Relaxed structures from a DFT study of Re on Mo's site in free-standing monolayer MoSSe (Janus 2H)

They can include metastable forms and reference structures, such as a clean host or a free molecule. Learned potentials proposed many of the starting structures, and made any amorphous part.

A slab (Mo35ReS36Se36, charge +1), relaxed in HSE06:
108
Lattice="19.289 0 0 -9.6445 16.7047 0 0 0 19" pbc="T T F"
Se -0.001 1.843 7.91
Se 3.219 1.858 7.897
Se 6.431 1.857 7.899
Se 9.643 1.855 7.9
Se 12.856 1.855 7.899
Se 16.069 1.856 7.897
Se -1.608 4.636 7.897
Se 1.607 4.636 7.899
Se 4.824 4.641 7.899
Se 8.036 4.64 7.898
Se 11.25 4.639 7.897
Se 14.464 4.639 7.896
Se -3.216 7.422 7.898
Se 0 7.422 7.9
Se 3.215 7.423 7.903
Se 6.429 7.424 7.9
Se 9.642 7.423 7.898
Se 12.857 7.423 7.896
Se -4.825 10.209 7.898
Se -1.608 10.208 7.901
Se 1.608 10.208 7.904
Se 4.823 10.209 7.905
Se 8.035 10.206 7.9
Se 11.249 10.207 7.897
Se -6.434 12.995 7.898
Se -3.217 12.994 7.901
Se 0 12.993 7.904
Se 3.215 12.992 7.905
Se 6.43 12.994 7.904
Se 9.642 12.987 7.898
Se -8.049 15.782 7.911
Se -4.826 15.778 7.9
Se -1.609 15.778 7.902
Se 1.608 15.777 7.904
Se 4.824 15.776 7.903
Se 8.046 15.781 7.912
Mo 3.207 0.003 9.584
Mo 6.424 0.003 9.584
Mo 9.643 0.002 9.585
Mo 12.863 0.003 9.585
Mo 16.081 0.003 9.586
Re 19.287 -0.001 9.583
Mo 1.606 2.775 9.583
Mo 4.822 2.784 9.584
Mo 8.037 2.785 9.583
Mo 11.251 2.784 9.582
Mo 14.465 2.783 9.582
Mo 17.681 2.775 9.583
Mo -0.001 5.561 9.582
Mo 3.214 5.562 9.584
Mo 6.43 5.567 9.583
Mo 9.644 5.568 9.581
Mo 12.858 5.567 9.58
Mo 16.073 5.562 9.58
Mo -1.61 8.349 9.582
Mo 1.607 8.349 9.585
Mo 4.823 8.35 9.586
Mo 8.037 8.351 9.583
Mo 11.25 8.351 9.58
Mo 14.463 8.35 9.58
Mo -3.219 11.136 9.582
Mo -0.002 11.136 9.586
Mo 3.216 11.136 9.588
Mo 6.434 11.138 9.587
Mo 9.643 11.135 9.583
Mo 12.853 11.139 9.581
Mo -4.829 13.923 9.582
Mo -1.611 13.922 9.585
Mo 1.608 13.922 9.588
Mo 4.826 13.923 9.588
Mo 8.043 13.925 9.586
Mo 11.244 13.924 9.584
S -0.001 1.835 11.09
S 3.218 1.858 11.104
S 6.43 1.858 11.101
S 9.644 1.858 11.1
S 12.858 1.859 11.101
S 16.07 1.858 11.103
S -1.609 4.633 11.097
S 1.606 4.633 11.098
S 4.824 4.639 11.101
S 8.038 4.64 11.099
S 11.251 4.641 11.098
S 14.464 4.64 11.097
S -3.218 7.42 11.096
S -0.003 7.419 11.098
S 3.215 7.42 11.1
S 6.431 7.422 11.101
S 9.645 7.423 11.098
S 12.857 7.423 11.097
S -4.828 10.207 11.096
S -1.612 10.206 11.099
S 1.606 10.206 11.102
S 4.825 10.207 11.102
S 8.038 10.205 11.102
S 11.25 10.206 11.098
S -6.436 12.995 11.098
S -3.22 12.993 11.098
S -0.003 12.993 11.102
S 3.217 12.994 11.103
S 6.435 12.995 11.103
S 9.644 12.988 11.104
S -8.056 15.786 11.091
S -4.829 15.779 11.099
S -1.611 15.779 11.1
S 1.608 15.78 11.102
S 4.827 15.78 11.102
S 8.054 15.787 11.093

A slab (Mo35ReS36Se36, net moment 1 μB), relaxed in HSE06:
108
Lattice="19.289 0 0 -9.6445 16.7047 0 0 0 19" pbc="T T F"
Se -0.028 1.812 7.94
Se 3.211 1.849 7.899
Se 6.428 1.854 7.895
Se 9.639 1.857 7.895
Se 12.846 1.86 7.897
Se 16.047 1.871 7.899
Se -1.612 4.644 7.888
Se 1.599 4.618 7.901
Se 4.817 4.635 7.899
Se 8.032 4.642 7.896
Se 11.245 4.644 7.895
Se 14.456 4.649 7.897
Se -3.215 7.425 7.894
Se 0.003 7.417 7.9
Se 3.215 7.417 7.899
Se 6.428 7.425 7.897
Se 9.641 7.428 7.896
Se 12.856 7.429 7.895
Se -4.816 10.205 7.893
Se -1.6 10.204 7.894
Se 1.614 10.205 7.896
Se 4.829 10.213 7.899
Se 8.039 10.215 7.899
Se 11.253 10.211 7.895
Se -6.415 12.981 7.894
Se -3.203 12.986 7.892
Se 0.007 12.989 7.894
Se 3.223 12.994 7.9
Se 6.444 13.012 7.902
Se 9.648 12.998 7.899
Se -7.992 15.75 7.873
Se -4.804 15.77 7.894
Se -1.601 15.773 7.893
Se 1.606 15.776 7.894
Se 4.816 15.779 7.888
Se 8.06 15.822 7.94
Mo 9.644 -0.001 9.577
Mo 16.018 0.036 9.589
Mo 1.604 2.765 9.586
Mo 4.821 2.776 9.58
Mo 8.032 2.784 9.578
Mo 11.241 2.788 9.578
Mo 14.445 2.796 9.583
Mo 17.623 2.814 9.589
Mo -3.215 5.575 9.578
Mo -0.005 5.558 9.581
Mo 3.208 5.557 9.581
Mo 6.426 5.568 9.579
Mo 9.639 5.571 9.578
Mo 12.851 5.576 9.578
Mo 1.61 8.349 9.58
Mo -4.821 8.353 9.577
Mo -1.606 8.35 9.577
Mo 4.824 8.352 9.58
Mo 8.035 8.356 9.579
Mo 11.25 8.357 9.578
Mo -6.422 11.131 9.578
Mo -3.208 11.133 9.576
Mo 0.006 11.133 9.577
Mo 3.219 11.136 9.579
Mo 6.436 11.148 9.581
Mo 9.651 11.142 9.58
Mo -8.014 13.917 9.579
Mo -4.808 13.912 9.576
Mo -1.601 13.916 9.576
Mo 1.61 13.921 9.577
Mo 4.828 13.931 9.581
Mo 8.052 13.933 9.586
Re -9.521 16.631 9.594
Mo -6.415 16.685 9.579
Mo -3.206 16.701 9.577
Mo 3.208 16.701 9.578
S -0.026 1.805 11.062
S 3.217 1.844 11.096
S 6.43 1.852 11.095
S 9.638 1.856 11.093
S 12.841 1.857 11.094
S 16.04 1.876 11.108
S 1.599 4.622 11.097
S 4.819 4.635 11.094
S 8.033 4.641 11.094
S 11.245 4.644 11.093
S -1.617 4.653 11.109
S 14.457 4.655 11.094
S -3.215 7.428 11.094
S 0.001 7.42 11.092
S 3.215 7.418 11.094
S 6.429 7.425 11.095
S 9.642 7.428 11.094
S 12.856 7.43 11.093
S -4.815 10.206 11.093
S -1.602 10.205 11.093
S 1.612 10.206 11.094
S 4.828 10.212 11.094
S 8.041 10.214 11.094
S 11.255 10.21 11.095
S -6.412 12.981 11.094
S -3.204 12.986 11.093
S 0.005 12.989 11.093
S 3.219 12.994 11.092
S 6.442 13.009 11.097
S 9.655 12.996 11.098
S -7.983 15.745 11.127
S -4.804 15.767 11.094
S -1.602 15.772 11.093
S 1.604 15.775 11.094
S 4.806 15.779 11.109
S 8.067 15.824 11.062

A slab (Mo35ReS36Se36, net moment 1 μB), relaxed in HSE06:
108
Lattice="19.289 0 0 -9.6445 16.7047 0 0 0 19" pbc="T T F"
Se -0.002 1.838 7.929
Se 3.222 1.86 7.898
Se 6.432 1.855 7.898
Se 9.644 1.856 7.896
Se 12.856 1.855 7.899
Se 16.065 1.861 7.899
Se -1.607 4.64 7.899
Se 1.606 4.639 7.9
Se 4.823 4.642 7.898
Se 8.037 4.64 7.895
Se 11.251 4.64 7.895
Se 14.465 4.643 7.898
Se -3.214 7.425 7.897
Se 0 7.425 7.899
Se 3.214 7.425 7.897
Se 6.43 7.424 7.896
Se 9.644 7.424 7.895
Se 12.859 7.424 7.896
Se -4.82 10.208 7.896
Se -1.606 10.208 7.897
Se 1.607 10.209 7.897
Se 4.821 10.209 7.897
Se 8.035 10.206 7.898
Se 11.254 10.206 7.898
Se -6.429 12.992 7.899
Se -3.214 12.992 7.899
Se 0.001 12.992 7.897
Se 3.215 12.992 7.9
Se 6.431 12.994 7.9
Se 9.645 12.983 7.898
Se -8.052 15.784 7.928
Se -4.823 15.776 7.899
Se -1.606 15.775 7.897
Se 1.607 15.775 7.897
Se 4.823 15.776 7.9
Se 8.053 15.787 7.929
Re 0.004 -0.001 9.607
Mo 3.232 0.013 9.587
Mo 9.644 0 9.579
Mo 16.055 0.016 9.588
Mo 1.627 2.79 9.587
Mo 4.826 2.786 9.581
Mo 8.039 2.785 9.578
Mo 11.25 2.785 9.578
Mo 14.462 2.787 9.582
Mo 17.658 2.794 9.588
Mo -3.213 5.572 9.58
Mo 0 5.568 9.582
Mo 3.213 5.571 9.58
Mo 6.431 5.569 9.578
Mo 9.644 5.568 9.577
Mo 12.857 5.569 9.578
Mo -4.822 8.352 9.579
Mo -1.608 8.354 9.579
Mo 1.608 8.354 9.58
Mo 4.822 8.352 9.579
Mo 8.037 8.35 9.578
Mo 11.252 8.35 9.578
Mo -6.425 11.136 9.579
Mo -3.213 11.135 9.579
Mo 0 11.136 9.58
Mo 3.214 11.135 9.58
Mo 6.427 11.137 9.58
Mo 9.645 11.132 9.582
Mo -4.822 13.92 9.581
Mo -1.606 13.92 9.579
Mo 1.606 13.92 9.58
Mo 4.822 13.921 9.583
Mo 8.043 13.899 9.588
Mo 11.25 13.897 9.587
Mo -3.213 16.701 9.579
Mo 3.213 16.701 9.58
S -0.002 1.848 11.085
S 3.226 1.862 11.104
S 6.435 1.855 11.093
S 9.644 1.857 11.093
S 12.853 1.856 11.094
S 16.062 1.864 11.105
S -1.61 4.646 11.1
S 1.609 4.644 11.099
S 4.824 4.644 11.093
S 8.038 4.64 11.093
S 11.251 4.641 11.093
S 14.464 4.646 11.094
S -3.215 7.427 11.095
S 0 7.427 11.094
S 3.215 7.426 11.095
S 6.43 7.424 11.093
S 9.644 7.423 11.093
S 12.859 7.424 11.093
S -4.82 10.207 11.095
S -1.607 10.208 11.095
S 1.607 10.208 11.095
S 4.821 10.207 11.095
S 8.034 10.204 11.094
S 11.255 10.204 11.094
S -6.425 12.987 11.099
S -3.212 12.991 11.094
S 0 12.992 11.095
S 3.213 12.991 11.095
S 6.428 12.989 11.099
S 9.646 12.979 11.104
S -8.042 15.778 11.086
S -4.817 15.776 11.098
S -1.606 15.775 11.095
S 1.605 15.776 11.095
S 4.817 15.776 11.1
S 8.045 15.782 11.085

A slab (Mo35ReS36Se36, charge -1), relaxed in HSE06:
108
Lattice="19.289 0 0 -9.6445 16.7047 0 0 0 19" pbc="T T F"
Se 7.944 15.723 7.818
Se 16.092 1.84 7.906
Se 3.269 1.887 7.91
Se 6.457 1.864 7.905
Se 9.658 1.858 7.902
Se 12.868 1.851 7.9
Se -1.589 4.598 7.913
Se 8.053 4.649 7.904
Se 11.267 4.644 7.906
Se 14.482 4.628 7.912
Se 1.619 4.651 7.884
Se 4.843 4.66 7.904
Se -3.213 7.411 7.913
Se -0.006 7.409 7.911
Se 3.214 7.429 7.898
Se 6.439 7.435 7.901
Se 9.655 7.435 7.907
Se 12.866 7.428 7.91
Se -4.833 10.217 7.914
Se -1.621 10.201 7.906
Se 1.591 10.199 7.898
Se 4.81 10.202 7.894
Se 8.038 10.219 7.901
Se 11.249 10.227 7.913
Se -6.456 13.03 7.915
Se -3.231 12.995 7.913
Se -0.017 12.983 7.898
Se 3.189 12.978 7.889
Se 6.399 12.971 7.895
Se 9.64 13.016 7.907
Se -4.807 15.781 7.886
Se -1.604 15.774 7.899
Se 1.596 15.769 7.895
Se 4.789 15.761 7.894
Se 0.067 1.78 7.98
Se -8.069 15.873 7.981
Mo 3.326 0.066 9.601
Mo -1.588 2.75 9.595
Mo 1.72 2.847 9.6
Mo 4.866 2.809 9.594
Mo 8.061 2.791 9.585
Mo 11.266 2.783 9.584
Mo 14.476 2.764 9.586
Mo -3.199 5.549 9.591
Mo 0.013 5.55 9.59
Mo 3.214 5.587 9.583
Mo 6.448 5.586 9.584
Mo 9.659 5.576 9.586
Mo 12.872 5.568 9.59
Mo -1.611 8.347 9.59
Mo -4.822 8.353 9.593
Mo 1.605 8.35 9.583
Mo 4.82 8.357 9.58
Mo 8.043 8.365 9.584
Mo 11.258 8.363 9.59
Mo -3.222 11.136 9.591
Mo -0.011 11.13 9.583
Mo 3.199 11.129 9.577
Mo 6.413 11.127 9.58
Mo -6.438 11.16 9.593
Mo 9.632 11.154 9.587
Mo -4.832 13.941 9.593
Mo -1.61 13.919 9.584
Mo 1.593 13.91 9.577
Mo 4.788 13.901 9.573
Mo 7.981 13.93 9.579
Mo -8.056 13.954 9.597
Re 9.393 16.56 9.597
Mo -3.199 16.694 9.585
Mo 0.003 16.7 9.581
Mo 3.198 16.695 9.58
Mo 6.41 16.651 9.579
S 0.065 1.762 11.027
S -8.087 15.881 11.027
S 12.865 1.845 11.1
S 16.082 1.823 11.096
S 3.281 1.895 11.123
S 6.465 1.856 11.098
S 9.66 1.854 11.098
S -1.588 4.604 11.106
S 8.052 4.649 11.099
S 11.264 4.64 11.101
S 14.479 4.624 11.101
S 1.628 4.668 11.129
S 4.84 4.672 11.097
S -3.211 7.412 11.105
S 0 7.415 11.098
S 3.216 7.435 11.1
S 6.435 7.439 11.097
S 9.65 7.434 11.101
S 12.863 7.426 11.106
S -4.831 10.217 11.106
S -1.613 10.204 11.104
S 1.597 10.203 11.097
S 4.807 10.206 11.096
S 8.03 10.219 11.1
S 11.244 10.227 11.102
S -6.451 13.027 11.108
S -3.222 12.997 11.1
S -0.009 12.985 11.098
S 3.191 12.979 11.096
S 6.392 12.975 11.093
S 9.619 13.016 11.097
S -4.788 15.781 11.13
S -1.597 15.772 11.101
S 1.598 15.765 11.096
S 4.788 15.753 11.092
S 7.923 15.711 11.182

A slab (Mo35ReS36Se36, charge +1), relaxed in rev-vdW-DF2:
108
Lattice="19.416 0 0 -9.708 16.8147 0 0 0 19" pbc="T T F"
Se 0 1.856 7.89
Se 3.241 1.871 7.876
Se 6.474 1.87 7.876
Se 9.708 1.869 7.876
Se 12.942 1.87 7.876
Se 16.175 1.871 7.876
Se -1.618 4.666 7.878
Se 1.618 4.666 7.878
Se 4.857 4.672 7.876
Se 8.091 4.671 7.875
Se 11.325 4.671 7.876
Se 14.559 4.672 7.876
Se -3.237 7.471 7.878
Se 0 7.47 7.878
Se 3.237 7.471 7.878
Se 6.473 7.473 7.876
Se 9.708 7.472 7.875
Se 12.943 7.473 7.876
Se -4.857 10.276 7.878
Se -1.619 10.275 7.878
Se 1.619 10.275 7.878
Se 4.857 10.276 7.878
Se 8.091 10.273 7.876
Se 11.325 10.273 7.876
Se -6.476 13.08 7.877
Se -3.238 13.08 7.878
Se 0 13.079 7.878
Se 3.238 13.079 7.878
Se 6.476 13.08 7.878
Se 9.708 13.072 7.875
Se -8.101 15.887 7.89
Se -4.858 15.883 7.877
Se -1.62 15.883 7.878
Se 1.619 15.883 7.878
Se 4.858 15.883 7.878
Se 8.101 15.887 7.89
Re -0.001 0 9.587
Mo 3.229 0.006 9.587
Mo 6.467 0.004 9.585
Mo 9.708 0.003 9.585
Mo 12.949 0.004 9.585
Mo 16.186 0.006 9.587
Mo 1.619 2.793 9.587
Mo 4.856 2.804 9.585
Mo 8.091 2.804 9.584
Mo 11.325 2.804 9.584
Mo 14.56 2.804 9.586
Mo 17.796 2.793 9.587
Mo 0 5.598 9.585
Mo 3.237 5.598 9.585
Mo 6.473 5.605 9.584
Mo 9.708 5.605 9.584
Mo 12.942 5.605 9.584
Mo 16.179 5.598 9.585
Mo -1.619 8.404 9.585
Mo 1.619 8.404 9.585
Mo 4.857 8.406 9.585
Mo 8.091 8.406 9.584
Mo 11.325 8.406 9.584
Mo 14.559 8.406 9.585
Mo -3.239 11.211 9.585
Mo 0 11.21 9.585
Mo 3.239 11.21 9.585
Mo 6.478 11.212 9.585
Mo 9.708 11.208 9.585
Mo 12.938 11.212 9.585
Mo -4.86 14.016 9.585
Mo -1.62 14.015 9.585
Mo 1.62 14.015 9.585
Mo 4.86 14.016 9.585
Mo 8.099 14.015 9.587
Mo 11.317 14.015 9.587
S 0 1.846 11.112
S 3.241 1.871 11.125
S 6.474 1.871 11.12
S 9.708 1.87 11.12
S 12.942 1.871 11.12
S 16.175 1.871 11.125
S -1.618 4.664 11.119
S 1.618 4.664 11.119
S 4.858 4.671 11.12
S 8.091 4.672 11.119
S 11.325 4.672 11.119
S 14.559 4.671 11.121
S -3.238 7.47 11.118
S 0 7.469 11.118
S 3.238 7.47 11.118
S 6.474 7.472 11.119
S 9.708 7.472 11.119
S 12.942 7.472 11.119
S -4.858 10.276 11.118
S -1.62 10.275 11.118
S 1.62 10.275 11.118
S 4.858 10.276 11.118
S 8.091 10.273 11.12
S 11.325 10.273 11.12
S -6.478 13.082 11.119
S -3.24 13.08 11.118
S 0 13.08 11.118
S 3.24 13.08 11.118
S 6.478 13.081 11.119
S 9.708 13.072 11.125
S -8.109 15.891 11.111
S -4.86 15.884 11.119
S -1.62 15.884 11.118
S 1.62 15.884 11.118
S 4.86 15.884 11.119
S 8.109 15.892 11.112

A slab (Mo35ReS36Se36, net moment 1 μB), relaxed in rev-vdW-DF2:
108
Lattice="19.416 0 0 -9.708 16.8147 0 0 0 19" pbc="T T F"
Se -0.001 1.852 7.901
Se 3.242 1.872 7.876
Se 6.473 1.868 7.878
Se 9.707 1.868 7.875
Se 12.941 1.869 7.877
Se 16.172 1.873 7.876
Se -1.617 4.668 7.879
Se 1.616 4.667 7.879
Se 4.855 4.672 7.878
Se 8.09 4.671 7.875
Se 11.324 4.671 7.875
Se 14.56 4.672 7.877
Se -3.237 7.472 7.876
Se 0 7.472 7.876
Se 3.236 7.472 7.876
Se 6.471 7.473 7.875
Se 9.707 7.472 7.875
Se 12.943 7.473 7.874
Se -4.855 10.276 7.876
Se -1.618 10.275 7.874
Se 1.618 10.275 7.875
Se 4.854 10.275 7.876
Se 8.089 10.273 7.877
Se 11.326 10.273 7.877
Se -6.474 13.081 7.878
Se -3.237 13.078 7.876
Se 0 13.078 7.875
Se 3.236 13.078 7.877
Se 6.473 13.08 7.879
Se 9.708 13.07 7.876
Se -8.105 15.889 7.902
Se -4.857 15.881 7.878
Se -1.619 15.881 7.876
Se 1.618 15.881 7.876
Se 4.856 15.881 7.878
Se 8.104 15.889 7.901
Re -0.001 0.001 9.601
Mo 3.245 0.013 9.589
Mo 6.471 -0.002 9.583
Mo 9.707 0.002 9.583
Mo 12.944 -0.001 9.583
Mo 16.171 0.014 9.587
Mo 1.633 2.8 9.589
Mo 4.855 2.803 9.586
Mo 8.091 2.804 9.582
Mo 11.323 2.804 9.581
Mo 14.559 2.804 9.585
Mo 17.781 2.802 9.589
Mo -3.236 5.604 9.582
Mo -0.001 5.604 9.585
Mo 3.234 5.604 9.583
Mo 6.473 5.606 9.582
Mo 9.707 5.605 9.582
Mo 12.941 5.606 9.581
Mo -1.618 8.407 9.581
Mo 1.617 8.407 9.581
Mo 4.855 8.406 9.583
Mo 8.089 8.405 9.582
Mo 11.325 8.405 9.581
Mo 14.56 8.406 9.582
Mo -6.472 11.211 9.582
Mo -3.236 11.209 9.581
Mo -0.001 11.209 9.581
Mo 3.236 11.21 9.582
Mo 6.471 11.211 9.583
Mo 9.707 11.207 9.585
Mo -4.855 14.012 9.584
Mo -1.618 14.012 9.581
Mo 1.618 14.012 9.581
Mo 4.854 14.013 9.585
Mo 8.098 13.999 9.588
Mo 11.318 13.998 9.588
S -0.002 1.855 11.107
S 3.243 1.873 11.126
S 6.476 1.868 11.115
S 9.707 1.87 11.115
S 12.939 1.869 11.115
S 16.17 1.873 11.124
S -1.62 4.671 11.117
S 1.618 4.67 11.117
S 4.856 4.674 11.115
S 8.09 4.671 11.115
S 11.325 4.671 11.115
S 14.559 4.674 11.115
S -3.237 7.473 11.113
S -0.001 7.475 11.114
S 3.235 7.473 11.114
S 6.473 7.472 11.115
S 9.708 7.472 11.115
S 12.942 7.472 11.115
S -4.854 10.275 11.114
S -1.619 10.275 11.113
S 1.618 10.275 11.114
S 4.853 10.275 11.115
S 8.088 10.271 11.115
S 11.328 10.271 11.115
S -6.473 13.077 11.117
S -3.235 13.077 11.113
S -0.001 13.078 11.114
S 3.234 13.077 11.114
S 6.472 13.078 11.117
S 9.707 13.068 11.125
S -8.102 15.887 11.105
S -4.854 15.88 11.118
S -1.618 15.88 11.114
S 1.617 15.88 11.114
S 4.853 15.882 11.117
S 8.101 15.887 11.104

A slab (Mo35ReS36Se36, charge -1), relaxed in rev-vdW-DF2:
108
Lattice="19.416 0 0 -9.708 16.8147 0 0 0 19" pbc="T T F"
Se -8.02 15.841 7.792
Se -0.05 1.805 7.944
Se 3.221 1.86 7.88
Se 6.464 1.861 7.882
Se 9.698 1.868 7.883
Se 12.927 1.878 7.879
Se 16.141 1.892 7.885
Se 1.604 4.637 7.891
Se -1.621 4.677 7.862
Se 4.843 4.659 7.891
Se 8.081 4.672 7.887
Se 11.318 4.676 7.883
Se 14.545 4.681 7.88
Se -3.235 7.473 7.881
Se 0.004 7.461 7.889
Se 3.235 7.463 7.888
Se 6.468 7.475 7.888
Se 9.703 7.48 7.886
Se 12.94 7.481 7.883
Se -4.846 10.273 7.877
Se -1.609 10.27 7.88
Se 1.627 10.27 7.882
Se 4.862 10.281 7.887
Se 8.095 10.291 7.89
Se 11.329 10.285 7.881
Se -6.458 13.071 7.877
Se -3.222 13.07 7.872
Se 0.009 13.073 7.879
Se 3.248 13.08 7.887
Se 6.495 13.107 7.888
Se 9.708 13.096 7.878
Se -4.841 15.873 7.878
Se -1.612 15.875 7.876
Se 1.618 15.881 7.88
Se 4.847 15.88 7.86
Se 8.12 15.956 7.943
Mo 16.087 0.051 9.6
Mo 1.605 2.775 9.598
Mo 4.846 2.783 9.592
Mo 8.08 2.8 9.589
Mo 11.311 2.806 9.588
Mo 14.532 2.82 9.596
Mo 17.707 2.857 9.602
Mo -3.229 5.61 9.588
Mo -0.01 5.59 9.594
Mo 3.226 5.59 9.594
Mo 6.463 5.604 9.593
Mo 9.702 5.608 9.591
Mo 12.933 5.616 9.588
Mo -4.852 8.413 9.587
Mo -1.616 8.406 9.587
Mo 1.62 8.404 9.591
Mo 4.855 8.407 9.594
Mo 8.086 8.415 9.593
Mo 11.323 8.417 9.589
Mo -6.459 11.205 9.587
Mo -3.228 11.207 9.583
Mo 0.009 11.204 9.587
Mo 3.24 11.209 9.59
Mo 6.48 11.227 9.592
Mo 9.721 11.227 9.59
Mo -8.059 14.043 9.582
Mo -4.834 14.001 9.58
Mo -1.612 14.007 9.583
Mo 1.62 14.011 9.586
Mo 4.862 14.029 9.591
Mo 8.107 14.037 9.596
Re -9.491 16.689 9.601
Mo -6.483 16.773 9.584
Mo -3.225 16.805 9.587
Mo -0.004 16.81 9.586
Mo 3.235 16.805 9.586
S -0.051 1.784 11.06
S 3.228 1.843 11.122
S 6.467 1.858 11.123
S 9.698 1.865 11.12
S 12.92 1.866 11.12
S 16.13 1.896 11.142
S 1.603 4.642 11.127
S -1.629 4.691 11.149
S 4.844 4.656 11.123
S 8.083 4.67 11.123
S 11.32 4.674 11.121
S 14.552 4.692 11.121
S -3.236 7.478 11.121
S 0 7.467 11.12
S 3.234 7.465 11.125
S 6.47 7.475 11.126
S 9.705 7.48 11.123
S 12.942 7.483 11.12
S -4.844 10.276 11.121
S -1.611 10.273 11.119
S 1.623 10.273 11.123
S 4.861 10.283 11.124
S 8.098 10.292 11.121
S 11.332 10.285 11.123
S -6.454 13.074 11.113
S -3.224 13.071 11.119
S 0.006 13.074 11.118
S 3.242 13.081 11.118
S 6.489 13.106 11.125
S 9.726 13.098 11.12
S -4.841 15.867 11.114
S -1.613 15.872 11.121
S 1.614 15.878 11.12
S 4.831 15.879 11.147
S 8.137 15.966 11.059
S -8.008 15.833 11.208
